Relaxed surfaces of BeMg15Si15SnAs24P8 (P1)

Miller indices refer to the conventional cell with roughly a = 12.1 Å, b = 11.7 Å, c = 11.6 Å, alpha = 90.0°, beta = 118.1°, gamma = 90.0°. A slab's termination, or an adsorbate's site, needn't be the most stable one. Unless it was free, the lattice is the bulk crystal's, which may come from another functional.

A (-122) slab (72 As, 3 Be, 45 Mg, 24 P, 45 Si and 3 Sn atoms), relaxed in r2SCAN with the first 64 atoms held:
192
Lattice="16.4977 0 0 -0.1319 21.3607 0 0 0 25.0619" pbc="T T F"
P 9.191 0.043 11.28
P 13.236 5.387 11.296
P 0.832 10.711 11.318
P 9.069 10.714 11.327
P 5.138 15.935 11.334
P 13.31 16.168 11.332
P 0.966 0.006 11.381
Si 11.411 4.072 11.406
P 5.014 5.383 11.355
Mg 7.198 4.079 11.467
Mg 15.447 4.121 11.532
Mg 3.028 9.449 11.475
Si 7.26 9.376 11.494
Si 15.513 9.363 11.505
Mg 11.297 9.529 11.517
Si 3.197 14.718 11.499
Sn 11.247 14.733 11.503
Mg 15.427 14.745 11.492
Be 7.07 14.774 11.512
Mg 2.972 20.015 11.498
Si 7.174 20.145 11.49
Mg 11.219 20.074 11.5
Si 15.471 20.086 11.505
As 5.303 0.042 11.64
Si 3.173 4.087 11.587
As 5.309 10.69 11.634
As 9.008 16.09 11.636
As 13.62 0.002 11.679
As 1.233 5.407 11.664
As 9.468 5.379 11.654
As 13.604 10.737 11.697
As 1.234 16.037 11.66
As 11.547 2.725 13.351
As 7.413 8.044 13.429
As 15.646 7.988 13.43
As 3.243 13.373 13.411
As 15.609 18.742 13.427
Mg 9.39 1.281 13.487
Mg 1.13 1.382 13.521
Mg 13.424 6.654 13.499
Mg 5.143 6.751 13.499
Mg 1.009 12.031 13.494
Mg 9.206 11.993 13.522
Si 5.185 12.059 13.548
As 7.07 13.511 13.503
Mg 5.167 17.339 13.48
Mg 13.386 17.426 13.52
As 7.28 18.855 13.455
Si 5.141 1.361 13.6
Si 13.46 1.363 13.592
As 7.135 2.554 13.558
As 3.286 2.857 13.627
Si 1.109 6.676 13.634
Si 9.37 6.744 13.583
As 11.461 13.257 13.607
Si 1.014 17.363 13.609
Si 9.134 17.418 13.588
As 15.396 2.715 13.708
As 2.952 8.132 13.702
As 11.279 8.11 13.683
Si 13.442 12.021 13.672
As 2.946 18.686 13.722
As 11.118 18.707 13.697
As 15.325 13.429 13.782
P 0.955 5.627 6.948
P 13.21 10.769 6.948
P 5.049 0.118 6.993
P 13.3 0.088 6.982
P 5.01 10.829 7.008
P 0.847 16.129 6.999
P 9.071 16.096 7.028
P 9.376 5.302 7.14
As 1.386 0.236 7.448
As 9.592 0.208 7.355
As 5.529 5.56 7.405
As 13.129 5.56 7.409
As 1.277 10.902 7.398
As 9.418 10.916 7.36
As 13.621 16.248 7.4
As 5.389 16.252 7.407
Mg 7.12 9.608 7.619
Mg 15.394 9.667 7.62
Mg 7.088 20.383 7.627
Mg 3.063 4.414 7.689
Sn 15.516 4.412 7.686
Mg 3.018 15.025 7.669
Mg 11.258 15.008 7.654
Mg 15.368 20.418 7.657
Si 3.334 9.822 7.823
Si 11.497 9.857 7.803
Si 15.661 15.14 7.81
Si 3.279 20.451 7.848
Si 11.49 20.456 7.799
Si 7.563 4.43 7.873
Be 11.142 4.386 7.942
Si 7.402 15.151 7.917
As 7.344 2.6 9.232
As 3.224 7.983 9.225
As 15.531 13.319 9.236
As 11.396 18.65 9.247
Mg 13.339 1.2 9.309
Mg 5.09 1.268 9.304
Mg 0.989 6.633 9.307
Mg 9.275 6.62 9.332
As 11.389 8.116 9.316
Mg 13.366 11.848 9.289
Mg 5.133 11.972 9.316
Mg 0.923 17.254 9.316
Mg 9.129 17.328 9.302
As 3.153 18.603 9.255
Si 9.33 1.33 9.407
As 15.572 2.507 9.415
Si 13.396 17.387 9.446
Si 1.09 1.299 9.523
As 11.239 2.759 9.458
Si 5.181 6.649 9.468
Si 13.29 6.713 9.457
Si 0.999 12.005 9.455
Si 9.169 11.996 9.456
As 11.171 13.187 9.459
As 7.284 13.466 9.541
Si 5.145 17.309 9.49
As 7.095 7.992 9.616
As 15.283 7.997 9.584
As 2.942 13.343 9.614
As 15.315 18.741 9.593
As 6.993 18.762 9.61
As 2.972 2.724 9.68
P 5.044 0.034 15.414
P 13.298 0.027 15.401
P 1.105 5.274 15.414
P 9.297 5.499 15.436
P 5.03 10.752 15.388
P 0.848 16.07 15.444
P 9.072 16.085 15.391
P 13.307 10.693 15.478
Si 7.237 14.779 15.536
Be 3.005 4.097 15.608
Si 15.66 4.069 15.642
Si 3.148 9.491 15.632
Si 3.092 20.082 15.637
Si 11.316 20.09 15.629
Mg 11.355 4.017 15.681
Sn 7.227 4.07 15.676
Mg 7.118 9.327 15.742
Mg 15.431 9.306 15.742
Si 11.444 9.417 15.657
Mg 2.979 14.691 15.716
Si 15.493 14.792 15.699
Mg 15.314 20.042 15.732
As 1.228 0.001 15.818
As 9.474 0.025 15.824
As 4.968 5.422 15.78
As 13.659 5.353 15.797
As 9.414 10.652 15.845
As 1.149 10.753 15.803
Mg 11.213 14.727 15.786
As 5.246 16.043 15.791
As 13.495 16.067 15.818
Mg 7.055 20.084 15.788
Si 1.353 1.897 17.127
Si 5.277 7.199 17.232
Si 13.721 7.156 17.248
Si 9.509 12.503 17.224
Si 5.357 17.851 17.237
Mg 5.184 1.692 17.29
Mg 13.469 1.673 17.296
Si 9.576 1.811 17.3
Mg 1.152 6.934 17.327
Mg 9.359 7.106 17.346
Mg 5.138 12.367 17.304
Si 1.244 12.553 17.258
Mg 1.005 17.715 17.343
Mg 9.238 17.696 17.323
Si 13.593 17.879 17.252
Mg 13.402 12.37 17.359
As 7.471 13.614 17.558
As 15.814 2.902 17.667
As 3.091 3.155 17.744
As 11.713 8.299 17.704
As 3.339 8.407 17.706
As 15.721 13.654 17.738
As 3.336 18.968 17.688
As 11.561 18.974 17.677
As 7.536 2.766 17.919
As 11.329 2.907 18.112
As 7.086 8.135 18.123
As 15.488 8.137 18.155
As 11.218 13.545 18.182
As 2.997 13.577 18.154
As 7.085 18.876 18.176
As 15.333 18.912 18.162

A (-122) slab (72 As, 3 Be, 45 Mg, 24 P, 45 Si and 3 Sn atoms), relaxed in r2SCAN with the first 64 atoms held:
192
Lattice="16.4977 0 0 -0.1319 21.3607 0 0 0 25.0266" pbc="T T F"
As 3.249 2.669 11.28
As 11.443 13.317 11.341
Mg 1.092 1.225 11.417
Mg 5.126 6.598 11.428
Mg 13.343 6.695 11.428
As 7.348 7.932 11.359
As 15.613 7.988 11.359
Mg 9.209 11.976 11.423
As 15.27 13.455 11.433
Mg 13.366 17.283 11.41
Mg 5.088 17.37 11.45
As 7.312 18.687 11.357
As 15.479 18.799 11.385
Si 5.163 1.307 11.521
Mg 9.33 1.326 11.451
Si 13.341 1.305 11.529
As 15.335 2.498 11.487
Si 1.072 6.688 11.513
Mg 0.908 11.937 11.451
Si 13.384 12.003 11.477
As 3.163 13.201 11.536
Si 9.214 17.307 11.538
Si 0.836 17.362 11.518
As 7.098 2.659 11.637
As 11.486 2.801 11.557
Si 9.309 6.62 11.563
As 2.981 8.054 11.612
As 11.152 8.076 11.631
Si 5.144 11.965 11.601
As 2.82 18.651 11.626
As 7.027 13.374 11.711
As 11.145 18.63 11.651
P 13.225 10.695 13.33
P 0.772 16.039 13.345
P 4.997 0.003 13.367
P 13.235 0.006 13.376
P 9.304 5.227 13.384
P 0.978 5.46 13.382
P 5 10.659 13.43
P 9.048 16.036 13.404
Mg 3.095 4.037 13.542
Si 7.363 4.01 13.548
Mg 7.138 9.307 13.548
Si 11.34 9.437 13.54
Mg 15.385 9.365 13.549
Mg 11.232 14.731 13.517
Si 15.445 14.724 13.456
Si 11.294 20.028 13.543
Mg 7.062 20.101 13.524
Sn 15.412 4.025 13.552
Be 11.236 4.065 13.561
Si 3.139 9.378 13.555
Si 7.207 14.739 13.637
Mg 2.984 14.774 13.581
Si 3.049 20.015 13.554
Mg 15.331 20.181 13.567
As 1.272 0.029 13.746
As 5.4 5.329 13.71
As 13.174 5.382 13.685
As 1.156 10.654 13.728
As 9.337 10.694 13.69
As 13.502 16.031 13.703
As 5.267 16.059 13.713
As 9.343 21.342 13.684
As 7.379 2.757 6.931
As 15.608 2.773 6.869
As 3.207 8.117 6.897
As 11.444 8.068 6.882
As 7.283 13.446 6.943
As 11.389 18.628 6.932
As 3.114 18.784 6.92
As 2.795 13.221 7.167
As 2.848 2.82 7.329
As 6.909 18.914 7.347
As 6.938 8.195 7.388
As 15.169 8.154 7.372
As 11.028 13.539 7.375
As 15.578 13.764 7.361
As 15.06 18.923 7.366
As 11.104 2.852 7.492
Mg 5.181 1.569 7.649
Mg 1.015 6.935 7.647
Mg 9.257 6.907 7.642
Mg 5.162 12.103 7.611
Mg 9.161 17.517 7.638
Mg 0.867 17.667 7.646
Mg 13.43 1.602 7.657
Si 0.822 1.723 7.827
Mg 13.408 12.451 7.807
Si 4.891 17.81 7.837
Si 9.089 1.717 7.903
Si 13.153 7.035 7.859
Si 4.92 7.073 7.855
Si 0.766 12.378 7.903
Si 9.014 12.409 7.876
Si 13.149 17.655 7.887
P 5.01 5.288 9.175
P 13.259 5.299 9.241
P 0.836 10.585 9.198
P 9.114 10.63 9.205
P 13.331 15.875 9.233
P 5.029 16.088 9.196
P 0.761 21.309 9.158
P 9.063 21.309 9.235
Mg 7.213 3.941 9.326
Mg 15.452 3.938 9.272
Si 3.13 4.009 9.338
Mg 3.073 9.312 9.288
Mg 11.29 9.272 9.27
Mg 11.209 19.863 9.296
Mg 2.967 19.956 9.315
Si 7.256 9.317 9.43
Si 15.454 9.313 9.397
Sn 2.934 14.647 9.363
Mg 7.146 14.607 9.357
Si 11.374 14.668 9.408
Si 7.185 20.025 9.406
Si 15.351 20.069 9.394
Si 11.383 4.023 9.509
Be 15.271 14.694 9.471
As 1.171 5.294 9.623
As 9.425 5.308 9.645
As 13.501 10.612 9.593
As 0.692 16.009 9.6
As 5.204 21.293 9.632
As 13.346 21.311 9.609
As 5.307 10.614 9.693
As 9.394 15.938 9.653
As 7.399 2.639 15.429
As 3.276 8.018 15.45
As 15.592 13.382 15.388
As 11.271 2.773 15.512
As 11.431 8.131 15.485
As 3.199 18.689 15.486
As 11.424 18.67 15.461
Mg 5.23 1.22 15.636
Si 9.357 1.359 15.604
Mg 9.378 6.536 15.617
Mg 13.475 11.876 15.61
As 7.31 13.451 15.596
Mg 1.05 17.254 15.615
Mg 9.189 17.315 15.621
Mg 13.403 1.204 15.667
As 15.61 2.553 15.658
Mg 1.099 6.634 15.651
Si 5.186 6.657 15.674
Si 13.29 6.704 15.656
Mg 5.224 11.881 15.697
Si 0.999 12.005 15.664
Si 9.203 12.006 15.673
As 11.215 13.197 15.7
Si 5.152 17.376 15.672
Si 13.376 17.366 15.682
Si 1.081 1.296 15.755
As 3.023 2.652 15.846
As 7.16 7.943 15.846
As 15.314 7.953 15.796
As 3.005 13.266 15.794
As 15.337 18.688 15.798
As 7.054 18.778 15.795
Si 11.2 4.481 17.131
Be 7.128 15.089 17.114
Si 2.953 4.508 17.233
Si 15.272 9.812 17.2
Si 3.066 15.117 17.17
Si 15.236 20.495 17.248
Si 7.02 20.602 17.221
Si 7.042 9.79 17.252
Mg 15.514 15.122 17.344
Mg 7.216 4.331 17.369
Mg 15.463 4.426 17.415
Mg 3.06 9.678 17.41
Mg 11.297 9.825 17.409
Sn 11.02 15.135 17.369
Mg 11.255 20.348 17.413
Mg 3.044 20.373 17.441
P 9.135 0.25 17.545
P 5.12 16.036 17.473
P 0.852 0.115 17.641
P 4.923 5.512 17.576
P 13.128 5.535 17.551
P 0.743 10.831 17.552
P 8.968 10.881 17.589
P 13.229 16.356 17.667
As 8.847 16.219 18.045
As 5.392 0.25 18.139
As 13.6 0.165 18.139
As 9.465 5.463 18.105
As 1.211 5.583 18.11
As 13.57 10.908 18.117
As 1.335 16.219 18.057
As 5.291 10.812 18.161

A (12-2) slab (72 As, 3 Be, 45 Mg, 24 P, 45 Si and 3 Sn atoms), relaxed in r2SCAN with the first 64 atoms held:
192
Lattice="16.481 0 0 0.1441 21.3606 0 0 0 25.0512" pbc="T T F"
As 7.018 2.708 11.321
As 15.536 2.838 11.333
As 11.251 8.045 11.284
As 7.345 13.239 11.343
As 15.391 13.356 11.31
Si 13.487 14.714 11.337
As 3.084 18.707 11.298
As 11.325 18.651 11.314
Si 5.082 4.069 11.437
Si 13.503 4.082 11.427
As 3.039 8.158 11.365
Si 9.337 9.402 11.403
Si 9.408 20.04 11.427
Si 1.157 20.053 11.431
Mg 9.287 4.062 11.479
Mg 13.426 9.446 11.538
Si 1.082 9.461 11.45
Mg 5.229 9.526 11.518
Sn 5.249 14.73 11.536
Mg 1.094 14.756 11.526
Mg 9.399 14.799 11.525
Mg 13.521 20.012 11.529
Mg 5.282 20.071 11.531
As 11.568 2.731 11.603
As 3.049 2.814 11.607
Be 1.066 4.091 11.588
As 7.385 8.092 11.557
As 15.644 8.115 11.635
As 3.174 13.218 11.611
As 11.566 13.377 11.598
As 15.735 18.668 11.577
As 7.47 18.69 11.654
As 9.454 0.064 13.329
As 13.646 16.044 13.292
As 1.151 0.017 13.375
As 5.327 5.386 13.373
As 13.577 5.414 13.36
As 1.228 10.73 13.447
As 9.507 10.69 13.379
Mg 7.132 1.277 13.487
Si 11.437 1.335 13.495
Si 3.073 1.374 13.502
Mg 15.407 1.378 13.498
P 0.885 5.265 13.511
Mg 3.041 6.654 13.487
Si 7.265 6.739 13.474
Mg 11.322 6.742 13.517
Si 15.555 6.671 13.487
Si 11.429 12.039 13.542
Mg 11.372 17.33 13.544
Si 15.602 17.358 13.516
P 9.125 5.499 13.587
Si 3.196 12.037 13.612
Mg 7.238 11.989 13.606
Mg 15.451 12.028 13.553
Mg 3.131 17.427 13.576
Si 7.341 17.414 13.645
P 13.256 0.018 13.658
P 4.915 0.055 13.681
P 5.033 10.726 13.737
P 13.265 10.723 13.726
P 0.977 16.075 13.7
P 9.159 16.079 13.727
As 5.379 16.1 13.767
As 3.211 2.41 6.83
As 15.479 18.649 6.844
As 7.251 18.657 6.822
As 11.247 2.494 6.882
As 7.138 7.821 6.868
As 15.45 7.821 6.883
As 2.917 13.226 6.904
As 11.621 13.426 7.034
As 15.573 2.31 7.294
As 11.685 7.735 7.307
As 7.681 13.176 7.334
As 3.455 18.576 7.285
As 7.502 2.461 7.362
As 3.38 7.769 7.405
As 15.508 13.362 7.446
As 11.738 18.57 7.351
Sn 1.269 3.641 7.741
Mg 13.375 3.718 7.705
Mg 5.217 3.762 7.722
Mg 9.344 8.961 7.677
Mg 1.089 9.061 7.714
Mg 5.209 14.343 7.696
Si 5.494 19.644 7.749
Mg 9.415 19.844 7.662
Mg 1.149 19.856 7.658
Si 9.526 3.547 7.79
Si 5.422 8.885 7.791
Si 13.696 8.854 7.773
Si 1.192 14.307 7.825
Si 9.709 14.309 7.822
Si 13.768 19.661 7.82
Be 13.424 14.43 7.983
As 5.374 10.772 9.146
As 9.434 5.391 9.188
As 13.573 10.668 9.202
As 1.245 16.126 9.239
As 9.482 16.128 9.209
Mg 15.448 17.419 9.227
As 5.277 0.043 9.252
As 13.521 0.071 9.318
Mg 3.031 1.398 9.339
Mg 11.244 1.391 9.324
Mg 7.141 6.72 9.307
Mg 3.037 12.031 9.262
Si 7.42 11.984 9.341
Mg 11.353 12.06 9.306
Si 11.496 17.348 9.336
Si 3.243 17.41 9.311
Mg 7.228 17.517 9.252
Si 7.254 1.332 9.404
Si 15.521 1.363 9.439
Si 11.441 6.652 9.373
Mg 15.429 6.777 9.356
Si 15.517 12.01 9.375
Si 3.149 6.71 9.5
P 9.233 10.655 9.538
P 13.335 15.975 9.464
P 5.101 16.155 9.465
P 0.877 0.042 9.628
P 9.1 0.033 9.633
P 4.99 5.397 9.636
P 13.301 5.377 9.6
P 0.894 10.723 9.585
As 1.178 5.406 9.66
As 2.94 2.726 15.398
As 15.369 8.03 15.412
As 7.092 8.087 15.384
As 11.198 13.433 15.408
As 3.225 13.55 15.419
As 15.414 18.738 15.394
As 11.359 2.599 15.457
Si 1.022 4.065 15.467
As 7.199 18.875 15.464
Si 13.507 20.104 15.543
Si 5.165 9.42 15.575
Si 13.448 9.41 15.571
Si 1.194 14.793 15.569
Si 9.255 14.777 15.579
Si 5.221 20.148 15.581
Sn 9.249 4.083 15.672
Mg 5.065 4.186 15.727
Mg 13.363 4.202 15.713
As 3.208 8.088 15.749
Mg 9.246 9.491 15.734
Be 5.201 14.815 15.689
Mg 13.405 14.824 15.652
Mg 1.053 20.199 15.741
Mg 9.353 20.28 15.725
As 7.124 2.598 15.8
As 15.538 2.766 15.76
As 11.473 8.117 15.816
Mg 1.006 9.479 15.765
As 7.201 13.539 15.775
As 15.687 13.487 15.775
As 11.522 18.808 15.765
As 3.268 18.825 15.853
Si 3.42 16.914 17.124
Si 15.668 0.962 17.21
Si 3.337 6.293 17.185
Si 7.415 11.688 17.177
Si 15.773 11.668 17.194
Si 11.635 16.967 17.173
Si 7.356 0.873 17.295
Si 11.572 6.344 17.306
Mg 7.219 17.032 17.259
Mg 11.3 0.979 17.44
Mg 3.012 1.11 17.403
Mg 15.403 6.379 17.372
Mg 11.346 11.763 17.354
Mg 3.144 11.855 17.368
Mg 15.474 17.088 17.355
As 1.294 5.168 17.526
Mg 7.151 6.558 17.456
As 5.431 10.507 17.647
As 13.735 10.543 17.616
As 1.375 15.897 17.636
As 9.591 15.874 17.631
As 13.814 21.14 17.634
P 5.112 15.743 17.686
As 5.459 21.144 17.703
As 9.521 5.391 17.918
P 5.015 5.328 18.04
P 0.986 10.71 18.021
P 9.127 10.725 17.977
P 13.311 15.951 17.971
P 13.245 5.276 18.05
P 1.004 21.344 18.054
P 9.229 21.31 18.095

A (1-10) slab (48 As, 2 Be, 30 Mg, 16 P, 30 Si and 2 Sn atoms), relaxed in r2SCAN with the first 61 atoms held:
128
Lattice="11.625 0 0 5.7264 15.8406 0 0 0 28.4603" pbc="T T F"
P 8.619 4.082 11.189
Si 4.323 9.91 11.235
As 14.646 11.884 11.213
Mg 10.031 13.855 11.214
Be 15.919 13.855 11.196
Mg 4.234 2.022 11.268
Mg 10.027 1.958 11.284
Si 4.218 5.902 11.321
Si 10.014 5.86 11.302
As 8.742 7.843 11.266
As 3.007 7.942 11.288
Si 10.011 9.819 11.31
As 14.315 15.616 11.282
As 8.333 15.827 11.309
As 8.568 11.689 11.433
P 11.397 9.736 13.066
P 5.656 9.896 13.056
As 5.699 13.682 13.081
Mg 1.366 3.759 13.161
Mg 12.9 7.714 13.229
Si 7.016 11.686 13.204
Sn 12.966 11.7 13.217
Mg 7.188 3.818 13.261
As 11.272 5.706 13.279
As 5.482 5.77 13.321
Mg 7.092 7.801 13.273
As 11.55 13.842 13.31
Si 7.054 15.63 13.269
Si 12.98 15.673 13.255
As 11.502 1.64 13.416
As 5.744 1.654 13.36
P 8.473 15.644 15.045
P 14.358 15.655 15.047
Si 4.219 1.534 15.17
Si 10.019 1.582 15.247
As 2.992 3.54 15.163
Mg 4.258 9.474 15.157
Mg 10.01 9.509 15.201
As 8.292 11.524 15.194
Mg 15.824 13.583 15.227
As 8.776 3.585 15.294
Si 4.237 5.527 15.321
Si 10.052 5.551 15.29
Mg 9.903 13.561 15.29
As 2.747 7.34 15.366
As 8.51 7.34 15.434
As 14.299 11.502 15.416
P 11.486 5.536 17.042
As 5.531 1.339 17.113
Mg 1.296 3.434 17.129
Mg 12.916 15.194 17.075
As 11.277 1.405 17.229
Mg 7.032 3.46 17.23
P 5.524 5.534 17.217
Si 12.943 7.258 17.228
As 5.83 9.331 17.212
As 11.698 9.272 17.22
Si 7.107 11.32 17.225
Mg 7.099 15.301 17.16
Si 7.005 7.29 17.264
Si 12.942 11.269 17.303
P 8.619 8.465 6.976
P 14.36 8.471 7.023
As 14.672 12.168 7
As 2.344 4.262 7.1
As 8.133 4.289 7.149
As 8.755 12.173 7.123
As 14.246 15.826 7.347
As 2.619 0.009 7.436
Mg 3.901 2.32 7.736
Mg 9.704 2.341 7.684
Mg 3.846 6.247 7.699
Mg 9.703 6.248 7.66
Si 3.838 10.098 7.78
Si 9.63 10.11 7.816
Si 15.565 14.046 7.984
Si 9.714 14.077 7.998
Mg 7.246 7.999 9.107
Mg 13.02 12.055 9.136
Si 13.1 4.124 9.225
Mg 13.031 8.074 9.198
P 11.564 14.128 9.155
Si 7.228 0.105 9.334
As 5.982 2.092 9.33
As 11.718 2.164 9.315
Si 7.305 4.091 9.291
As 5.605 10.023 9.268
Mg 7.129 12.105 9.257
Si 1.266 0.145 9.378
As 11.339 10.081 9.376
P 5.602 14.136 9.434
As 5.736 5.885 9.485
As 11.55 5.923 9.476
P 2.796 4.14 11.109
As 5.62 13.143 17.38
As 11.409 13.066 17.362
As 3.043 3.233 19.044
Be 4.219 5.213 19.022
P 8.547 11.319 19.003
Si 4.282 1.207 19.122
As 2.685 6.961 19.149
P 14.366 11.272 19.076
Si 10.023 1.108 19.23
Mg 10.106 5.264 19.206
As 8.354 7.171 19.185
As 14.467 14.997 19.168
As 8.706 15.093 19.175
As 8.667 3.084 19.344
Mg 4.183 9.156 19.312
Mg 10.028 9.239 19.284
Si 15.822 13.025 19.305
Si 10.005 13.071 19.295
Si 6.678 3.114 20.418
Sn 12.68 3.135 20.636
Si 6.567 7.067 20.65
Si 12.551 7.077 20.698
Mg 6.623 14.779 20.723
Mg 12.404 14.89 20.749
Mg 6.718 10.959 20.759
Mg 12.549 11.092 20.828
P 5.542 1.329 20.97
As 5.488 5.033 21.001
P 11.291 1.132 21.069
As 5.1 12.842 21.407
As 10.876 12.942 21.418
As 11.496 5.21 21.527
As 11.456 8.82 21.509
As 5.53 8.766 21.6

A (110) slab (48 As, 2 Be, 30 Mg, 16 P, 30 Si and 2 Sn atoms), relaxed in r2SCAN with the first 60 atoms held:
128
Lattice="11.625 0 0 5.7028 15.8342 0 0 0 28.4566" pbc="T T F"
P 5.783 0.223 11.142
P 11.446 0.397 11.128
Mg 10.109 6.32 11.179
Mg 4.188 6.386 11.196
As 5.482 12.33 11.246
Mg 4.316 2.3 11.272
Be 10.204 2.282 11.274
As 11.609 4.175 11.275
Si 4.218 10.326 11.295
Si 10.014 10.311 11.339
As 11.272 12.294 11.313
Si 10.052 14.311 11.285
Si 15.862 14.343 11.306
As 11.542 8.507 11.419
As 5.707 8.506 11.492
P 14.435 10.274 13.075
P 8.619 10.359 13.12
Mg 7.218 0.499 13.227
Mg 1.329 0.598 13.192
As 8.931 2.477 13.235
Sn 7.251 4.489 13.237
As 2.577 6.474 13.234
As 8.584 6.697 13.235
Mg 7.188 12.447 13.195
As 8.776 14.493 13.243
Si 12.926 4.478 13.252
Si 13.017 8.516 13.253
Si 7.228 8.597 13.296
Mg 12.991 12.353 13.263
As 14.617 14.366 13.299
As 2.854 2.714 13.409
P 11.567 4.492 15.048
As 5.574 0.783 15.238
Si 10.233 2.678 15.199
P 5.682 4.517 15.207
Mg 4.295 6.664 15.239
As 11.74 8.683 15.235
Mg 4.234 10.624 15.164
Mg 10.027 10.647 15.226
Si 10.019 14.627 15.242
As 11.454 0.673 15.316
Si 4.297 2.76 15.282
Mg 10.168 6.622 15.278
As 5.984 8.696 15.293
As 5.744 12.741 15.341
As 11.502 12.798 15.349
Si 15.844 14.555 15.296
P 8.632 14.587 17.02
P 14.371 14.586 17.032
Mg 13.002 4.898 17.114
Mg 7.295 0.89 17.182
As 8.917 2.908 17.154
Mg 7.186 4.862 17.206
As 14.231 10.85 17.188
Si 7.254 12.801 17.165
Si 12.952 12.819 17.206
Mg 1.487 0.815 17.296
As 3.027 2.895 17.255
Si 7.228 8.885 17.298
Si 12.915 8.919 17.262
P 5.73 11.661 6.992
As 0.401 0.012 7.12
As 11.326 8.011 7.076
P 11.509 11.716 7.051
As 6.335 0.086 7.166
As 5.522 7.938 7.155
As 5.903 4.25 7.294
As 11.685 4.272 7.321
Mg 10.471 1.947 7.733
Mg 4.677 1.956 7.693
Mg 16.221 13.859 7.698
Mg 10.459 13.965 7.743
Si 4.692 10.026 7.818
Si 10.474 10.057 7.838
Si 10.381 6.079 7.925
Si 4.564 6.01 8.009
P 2.689 5.976 9.131
P 8.571 6.003 9.124
Si 7.291 4.113 9.229
Mg 12.938 8.103 9.204
Mg 7.07 12.091 9.151
Mg 12.853 12.077 9.217
Si 1.217 0.245 9.256
Si 7.168 0.238 9.307
As 2.626 2.16 9.287
Si 12.98 4.112 9.305
Mg 7.118 8.068 9.3
As 14.578 10.083 9.337
As 8.744 10.072 9.376
As 8.605 2.176 9.526
As 14.344 14.223 9.497
As 8.494 14.278 9.482
As 5.861 4.389 11.052
As 8.679 7.024 17.391
As 2.827 7.106 17.382
As 8.586 10.836 17.368
P 11.421 9.005 19.016
P 5.782 8.887 19.067
As 11.529 12.799 19.105
As 5.874 13.011 19.051
Si 4.305 3.218 19.219
Si 10.156 3.189 19.173
As 5.574 5.171 19.23
As 11.428 5.156 19.161
Be 10.131 10.835 19.157
Mg 10.023 14.929 19.167
Mg 15.76 14.922 19.174
As 5.702 1.289 19.266
Si 10.081 7.134 19.319
Si 4.257 7.175 19.31
Mg 4.257 10.938 19.27
As 11.534 1.249 19.391
Si 7.611 1.245 20.469
Si 1.834 1.33 20.583
Si 13.29 13.044 20.621
Mg 7.751 9.119 20.713
Mg 7.657 5.282 20.784
Mg 13.475 5.372 20.755
Mg 13.287 9.252 20.765
Sn 7.777 13.041 20.777
P 8.815 3.012 20.97
P 3.016 3.115 21.049
As 9.301 11.144 21.318
As 14.175 15.106 21.303
As 3.312 7.37 21.394
As 9.234 7.175 21.456
As 14.52 11.447 21.527
As 8.649 15.369 21.488
